Relaxed crystal structures

TmAs (Fm-3m), relaxed in PBE:
{"group": "Fm-3m", "cell": {"a": 5.738}, "sites": [["Tm", "4a", 0, 0, 0], ["As", "4b", 0.5, 0.5, 0.5]]}

GeTe (Fm-3m), relaxed in PBE:
{"group": "Fm-3m", "cell": {"a": 6.013}, "sites": [["Ge", "4a", 0, 0, 0], ["Te", "4b", 0.5, 0.5, 0.5]]}

SiTe (Fm-3m), relaxed in PBE:
{"group": "Fm-3m", "cell": {"a": 5.805}, "sites": [["Si", "4a", 0, 0, 0], ["Te", "4b", 0.5, 0.5, 0.5]]}

NaAu (Fm-3m), relaxed in PBE:
{"group": "Fm-3m", "cell": {"a": 6.045}, "sites": [["Na", "4a", 0, 0, 0], ["Au", "4b", 0.5, 0.5, 0.5]]}

BiAs (Fm-3m), relaxed in PBE:
{"group": "Fm-3m", "cell": {"a": 6.033}, "sites": [["Bi", "4a", 0, 0, 0], ["As", "4b", 0.5, 0.5, 0.5]]}

SbAs (Fm-3m), relaxed in PBE:
{"group": "Fm-3m", "cell": {"a": 5.849}, "sites": [["Sb", "4a", 0, 0, 0], ["As", "4b", 0.5, 0.5, 0.5]]}
